Relaxed structures: amorphous Si80Mg20 oxynitride with 45% N

A learned potential made each cell by melting and quenching, and DFT then relaxed it at 0 K.

A cell of the glass, with its volume free (Mg8N26O33Si32), relaxed in r2SCAN+rVV10:
99
Lattice="10.4589 0 0 0 10.4589 0 0 0 10.4589" pbc="T T T"
N 3.921 3.138 0.006
Si 6.288 10.321 0.235
O 8.576 8.021 0.355
O 7.844 0.016 0.534
N 9.847 3.888 0.517
O 1.202 7.527 0.475
N 5.099 9.084 0.601
N 6.732 3.687 0.674
Si 4.642 7.46 0.878
Si 9.133 9.526 0.898
Si 5.266 2.761 1.043
Si 3.929 10.417 0.968
N 5.934 6.325 1.141
N 5.377 1.035 1.173
Si 2.859 3.503 1.326
Si 8.336 3.752 1.347
N 2.369 5.247 1.369
N 1.585 2.456 1.569
Si 0.141 3.175 1.946
O 8.191 5.228 2.142
O 2.933 10.217 2.154
O 3.725 7.425 2.28
N 8.987 2.558 2.432
N 4.277 3.248 2.389
Mg 10.269 7.356 2.523
N 9.512 9.194 2.499
Si 6.791 5.923 2.603
Si 2.665 6.22 2.794
O 0.327 4.222 3.233
O 6.975 9.954 3.202
Mg 5.633 0.772 3.41
O 7.264 7.151 3.53
Mg 2.924 9.016 3.588
O 6.016 4.902 3.676
N 1.536 7.131 3.687
Si 8.467 9.778 3.656
Si 4.544 4.099 3.79
O 3.439 5.312 3.906
Si 8.452 2.147 4.016
O 6.832 2.246 4.073
O 9.012 0.671 4.433
O 9.578 6.568 4.549
O 4.326 10.158 4.461
O 0.945 2.164 4.691
Si 0.236 3.676 4.787
Si 8.133 7.278 4.898
Si 0.736 6.46 5.1
O 8.581 8.84 5.08
N 9.079 3.171 5.324
N 4.461 3.39 5.29
Mg 6.642 3.681 5.425
N 1.039 4.875 5.663
O 1.142 9.908 5.808
Si 1.104 1.103 5.913
Si 4.681 9.957 6.024
Mg 3.021 4.788 6.145
O 7.129 6.884 6.102
O 6.138 9.239 6.271
O 2.549 1.505 6.441
Si 3.961 2.272 6.45
N 1.03 7.362 6.566
N 5.044 1.029 6.775
N 3.531 9.068 6.82
Mg 8.71 10.05 6.761
O 10.305 1.28 6.935
Si 1.908 8.819 6.865
Si 9.053 2.411 7.012
O 7.109 4.402 7.065
N 7.791 1.336 7.243
Si 6.676 8.036 7.21
O 9.39 5.95 7.285
O 3.509 6.148 7.304
O 3.648 3.363 7.669
Si 0.391 6.378 7.848
Si 6.296 1.226 7.934
Si 8.295 4.908 7.959
N 7.999 8.54 8.073
N 9.344 3.581 8.249
O 5.498 7.615 8.278
Si 4.415 6.403 8.541
O 1.712 8.961 8.538
O 5.846 2.516 8.807
Mg 3.992 9.317 8.837
O 10.184 7.561 8.942
Si 4.585 3.516 8.976
O 6.015 0.004 9.058
N 5.257 5.062 9.133
N 1.106 5.387 9.113
O 1.183 2.584 9.235
Si 8.485 7.495 9.275
Si 0.169 3.767 9.403
N 7.855 5.861 9.383
Si 0.707 8.666 9.789
O 3.155 0.197 10.035
N 3.579 7.005 9.972
Si 6.482 5.262 10.293
Mg 1.411 1.111 10.417
Si 2.056 6.172 10.384
N 0.001 9.997 10.41

A cell of the glass, with its volume free (Mg8N26O31Si31), relaxed in r2SCAN+rVV10:
96
Lattice="10.4389 0 0 0 10.4389 0 0 0 10.4389" pbc="T T T"
Si 0.156 0.711 0.043
Si 5.257 6.127 0.115
Si 9.109 3.187 0.164
O 2.608 4.144 0.171
N 4.55 9.592 0.288
O 1.1 6.274 0.438
N 3.681 6.795 0.397
Si 3.272 8.492 0.405
Si 4.583 0.768 0.47
O 6.163 1.344 0.486
N 1.627 1.558 0.565
O 8.933 6.475 0.608
N 6.415 7.21 0.658
N 5.344 4.572 0.827
Si 2.557 5.621 0.857
O 10.101 4.209 1.173
Si 10.266 5.827 1.272
N 10.037 10.12 1.339
N 8.607 2.281 1.462
O 2.03 8.689 1.534
Si 7.585 6.659 1.632
Mg 5.976 8.928 1.579
Si 7.146 1.639 1.837
O 3.974 1.169 1.972
Si 2.383 1.551 2.115
O 7.437 0.005 2.336
Si 0.899 9.496 2.334
Si 5.909 4.278 2.384
Si 8.827 9.517 2.412
O 7.355 5.247 2.478
O 2.374 5.451 2.478
N 8.122 7.929 2.678
N 6.308 2.683 2.829
O 4.596 8.566 2.76
O 10.179 6.209 2.873
O 1.633 0.375 2.996
Mg 9.294 3.491 2.96
N 2.496 2.849 3.171
Si 2.929 4.463 3.64
N 10.168 9.003 3.574
N 4.679 4.637 3.7
Si 9.412 7.41 3.74
Mg 4.776 2.215 3.979
Si 3.901 8.584 4.138
N 0.066 2.377 4.515
O 2.254 8.775 4.522
Si 1.744 2.63 4.755
O 8.565 4.191 4.795
Si 4.904 5.832 4.935
O 6.496 6.182 4.878
N 3.764 7.048 4.866
O 4.475 9.82 5.055
Mg 1.201 10.404 5.095
N 2.251 4.218 5.264
N 9.005 6.777 5.298
O 7.997 1.771 5.494
Si 9.245 2.787 5.524
Si 7.82 5.508 5.531
N 2.628 1.413 5.566
Si 2.462 7.743 5.932
N 5.241 1.806 5.977
Si 4.052 0.591 6.084
O 1.103 6.801 6.089
O 4.657 5.164 6.408
Si 6.798 1.342 6.571
Si 9.994 7.191 6.67
Mg 3.655 3.185 6.835
Mg 0.975 4.85 6.929
N 1.656 9.246 6.922
N 9.531 8.812 7.047
N 6.937 10.193 6.98
O 0.095 0.925 7.143
N 9.659 3.365 7.125
N 7.295 4.909 7.083
O 3.504 7.717 7.252
Si 7.834 8.967 7.401
O 3.931 10.413 7.622
Si 5.628 5.011 7.699
Si 0.288 9.822 7.691
O 9.937 6.098 7.849
O 7.236 2.268 7.897
Si 8.12 3.642 7.964
Si 3.021 9.107 7.954
Si 0.236 2.292 8.068
O 7.459 7.666 8.156
N 1.801 2.956 8.294
O 4.983 3.655 8.258
O 5.543 6.04 8.922
Mg 8.256 6.218 9.096
O 0.286 10.022 9.297
O 2.513 8.81 9.435
N 9.911 2.032 9.596
N 8.139 4.131 9.576
O 3.947 1.94 9.914
Si 2.45 2.702 9.871
Mg 5.818 3.109 9.888

A cell of the glass, with its volume free (Mg8N26O31Si31), relaxed in r2SCAN+rVV10:
96
Lattice="10.4656 0 0 0 10.4656 0 0 0 10.4656" pbc="T T T"
Si 7.273 0.809 0.084
N 8.505 10 0.056
O 4.498 2.543 0.244
Si 1.032 2.628 0.202
O 10.171 1.743 0.493
N 0.788 9.73 0.484
N 5.946 4.849 0.667
N 6.129 7.764 0.712
O 5.973 10.415 0.698
Si 9.897 0.194 0.862
O 3.267 0.374 0.916
Si 1.15 8.09 0.938
O 8.411 5.656 1.022
O 7.617 1.947 1.202
Mg 10.464 5.329 1.22
O 3.933 6.362 1.241
Mg 8.489 7.787 1.192
Si 3.564 1.855 1.404
O 10.331 7.284 1.439
Si 5.535 6.307 1.519
N 2.144 2.768 1.555
O 2.459 8.368 1.841
Si 6.001 9.197 1.81
O 9.439 0.56 2.458
Si 8.507 2.04 2.56
N 9.292 3.529 2.797
N 7.33 8.819 2.795
O 4.197 1.684 2.852
O 4.851 9.577 2.887
Mg 8.101 5.218 3.01
O 6.232 6.321 3.041
Si 2.148 3.477 3.087
N 1.134 4.904 3.406
Si 2.248 8.489 3.448
O 3.494 4.283 3.594
O 0.651 8.247 3.554
Si 4.066 0.285 3.782
O 7.585 1.62 3.812
O 3.001 7.096 3.935
Mg 8.232 10.206 3.931
Si 10.432 3.757 4.031
Si 7.123 7.571 3.98
O 1.169 2.512 4.102
N 8.652 6.875 4.092
N 2.579 10.005 4.106
Si 2.627 5.562 4.304
Si 9.994 7.809 4.659
Mg 0.947 0.423 5.016
N 4.668 0.984 5.198
N 9.731 9.406 5.257
O 6.375 7.87 5.427
Mg 6.544 1.662 5.464
O 9.73 3.934 5.46
O 0.409 6.789 5.557
O 9.609 1.375 5.969
N 2.766 5.44 5.972
N 7.268 10.293 6.05
Si 8.923 10.346 6.396
Si 3.888 0.388 6.512
Si 9.13 2.874 6.56
Si 1.561 6.427 6.616
O 2.162 0.74 6.692
Si 6.3 9.047 6.66
N 7.478 2.931 6.823
N 4.551 9.309 6.966
Mg 3.719 4.527 7.502
N 1.96 7.83 7.55
O 4.041 1.534 7.817
O 2.085 3.365 7.793
O 10.03 3.113 7.879
N 0.726 5.707 7.928
Si 2.386 1.766 8.007
O 9.269 10.22 7.961
Si 3.457 8.488 8.092
Si 6.967 2.883 8.42
N 6.922 8.709 8.37
Si 0.653 4.154 8.486
O 5.456 3.77 8.571
Si 0.728 7.228 8.766
Si 8.653 9.083 8.947
N 4.419 7.259 8.977
N 6.684 1.396 9.132
O 7.054 6.245 9.216
N 9.698 7.828 9.174
N 3.19 9.714 9.166
Mg 4.856 0.501 9.409
Si 6.094 7.561 9.37
O 7.893 3.806 9.458
N 1.793 1.517 9.552
O 3.531 4.877 9.663
Si 4.867 4.004 10.107
N 0.637 4.141 10.155
Si 3.365 6.487 10.16
N 1.778 7.067 10.165
Si 2.178 10.429 10.222
Si 7.459 5.097 10.291

A cell of the glass, with its volume free (Mg8N26O33Si32), relaxed in r2SCAN+rVV10:
99
Lattice="10.479 0 0 0 10.479 0 0 0 10.479" pbc="T T T"
O 2.971 1.634 0.121
O 5.977 8.329 0.163
Si 4.051 0.349 0.313
Mg 1.314 4.603 0.334
Si 8.829 6.782 0.376
O 0.054 6.628 0.562
N 5.517 1.151 0.722
N 8.954 0.554 0.911
Si 4.511 8.017 0.885
N 10.257 3.525 1.017
N 8.076 5.456 0.992
Si 10.322 1.882 1.156
O 8.325 8.1 1.231
N 3.708 9.481 1.302
O 3.016 4.725 1.449
O 0.478 9.018 1.564
Mg 4.369 2.863 1.678
Si 8.965 4.234 1.788
Si 0.509 7.442 1.968
Si 9.905 10.178 2.087
Mg 6.999 0.522 2.216
O 7.885 3.103 2.255
Mg 6.434 5.663 2.271
N 4.701 6.95 2.326
Si 3.291 5.884 2.535
N 0.259 1.081 2.672
N 1.895 6.919 2.812
N 3.613 1.186 2.95
O 5.572 3.983 2.859
Si 8.395 7.98 2.857
Si 3.997 10.047 2.909
O 9.8 7.176 3.047
O 5.651 9.528 2.977
O 9.59 4.772 3.21
N 8.854 9.574 3.311
Si 6.803 3.046 3.53
N 7.091 7.274 3.668
Si 5.34 8.104 3.806
N 6.547 1.493 3.869
O 1.655 3.008 3.946
O 3.307 5.154 4.043
N 3.58 8.818 4.048
Si 2.907 1.946 4.223
Si 2.112 8.019 4.207
Si 0.418 1.668 4.318
O 0.8 8.946 4.422
O 9.73 2.696 4.706
Si 9.23 4.235 4.707
N 7.512 4.099 4.809
Mg 1.295 5.049 4.784
Si 9.702 9.384 4.829
O 1.881 1.01 5.108
O 4.062 2.721 5.135
Si 3.884 4.323 5.329
Si 7.394 7.557 5.427
N 10.051 0.418 5.543
O 2.093 7.002 5.523
N 5.785 8.194 5.49
Mg 5.897 0.914 5.561
O 10.098 5.119 5.693
O 5.194 5.058 5.819
N 8.787 8.411 5.828
Si 6.779 4.812 6.134
O 2.577 4.378 6.339
O 7.424 6.26 6.409
O 7.439 1.308 6.75
N 4.498 10.344 6.669
Mg 1.404 10.47 6.722
Si 9.094 0.895 6.864
Si 5.049 8.758 6.925
Si 2.179 7.419 7.137
O 9.372 2.487 7.386
O 1.137 8.622 7.38
N 6.804 3.966 7.646
N 3.83 7.679 7.569
Mg 9.576 8.432 7.743
Si 7.791 2.597 7.831
O 2.46 1.159 8.049
Si 2.459 4.598 7.999
O 1.752 6.115 8.038
O 6.343 8.691 8.019
Si 4.087 0.638 8.073
N 9.36 10.382 8.223
O 5.127 1.819 8.536
N 4.047 4.927 8.49
Si 4.239 6.591 8.846
Si 5.704 4.604 8.855
N 1.697 3.597 9.054
N 5.933 6.278 9.086
Si 6.707 7.737 9.279
O 4.065 10.095 9.332
N 7.761 1.911 9.399
Si 1.811 1.976 9.408
O 8.381 7.45 9.351
Si 9.206 0.82 9.657
Si 6.129 2.012 9.907
N 0.381 1.328 10.054
O 5.803 3.634 10.175
O 3.63 7.15 10.276

A cell of the glass, with its volume free (Mg8N26O31Si31), relaxed in r2SCAN+rVV10:
96
Lattice="10.393 0 0 0 10.393 0 0 0 10.393" pbc="T T T"
O 1.789 1.054 0.149
Si 3.042 5.462 0.283
N 8.28 8.191 0.277
N 4.63 6.013 0.635
Si 9.744 8.966 0.564
N 8.267 2.253 0.696
O 8.944 5.662 0.748
N 4.339 0.413 1.004
Si 9.027 3.881 0.955
O 9.606 0.052 1.13
Si 1.823 3.442 1.13
N 0.264 3.895 1.195
Si 6.84 8.594 1.185
Si 2.715 0.865 1.504
Mg 0.563 6.03 1.473
N 6.955 10.23 1.727
Si 8.382 0.92 1.775
O 2.568 4.862 1.798
O 0.061 8.147 1.791
Si 5.54 0.703 2.203
O 5.984 2.274 2.212
Si 5.313 6.168 2.177
N 2.553 2.367 2.267
O 5.812 4.626 2.422
O 8.299 3.999 2.533
N 6.335 7.487 2.5
N 2.257 10.019 2.615
O 1.949 7.231 2.785
Si 1.224 8.695 2.787
Si 6.843 3.462 2.916
Mg 3.922 3.892 2.889
O 8.638 1.374 3.27
O 4.234 6.044 3.409
N 4.815 0.63 3.792
Si 2.966 6.85 4.01
O 8.306 8.211 4.003
Si 3.297 10.116 4.051
Si 6.854 7.517 4.229
O 0.421 8.923 4.2
O 10.048 6.324 4.258
Mg 2.001 2.465 4.416
N 3.419 8.437 4.458
N 6.616 3.155 4.629
Mg 9.16 2.462 4.726
O 3.924 3.107 4.664
O 0.392 3.695 4.727
O 2.117 5.644 4.717
O 7.013 5.897 4.652
Si 9.657 7.852 4.781
Si 5.157 2.072 4.91
Si 0.592 5.251 5.067
N 2.487 0.625 5.295
N 6.062 8.304 5.486
Si 6.891 4.599 5.615
Si 4.409 8.216 5.839
Mg 0.623 9.969 6.015
O 9.931 1.308 6.068
O 3.916 6.633 6.054
N 9.744 8.208 6.394
N 5.164 1.377 6.497
O 8.141 4.336 6.613
Si 3.5 0.525 6.671
O 5.663 4.82 6.739
O 0.326 5.639 6.651
Mg 6.107 9.784 6.909
N 4.064 9.377 6.96
Si 4.229 5.522 7.172
O 3.189 4.32 7.406
Si 0.053 7.127 7.418
Si 10.377 1.545 7.64
N 1.028 0.241 7.906
Mg 9.788 4.443 7.917
O 1.542 7.583 7.875
N 0.804 3.003 7.979
Si 5.203 1.676 8.246
N 3.337 1.605 8.255
Mg 6.941 4.507 8.318
Si 2.394 3.264 8.419
O 8.906 1.447 8.452
O 4.401 6.415 8.519
O 9.543 6.497 8.682
N 6.378 2.652 8.846
O 5.506 0.151 8.882
Si 2.151 0.382 9.086
N 6.917 6.218 9.294
Si 7.96 2.353 9.431
O 8.609 3.909 9.403
Si 1.841 8.009 9.436
N 2.992 9.325 9.537
Si 5.441 6.799 9.742
O 0.411 8.796 9.781
Si 8.392 6.622 9.923
N 2.716 3.847 10.009
Si 4.583 9.72 10.054
N 1.934 6.649 10.364
N 5.575 8.404 10.382
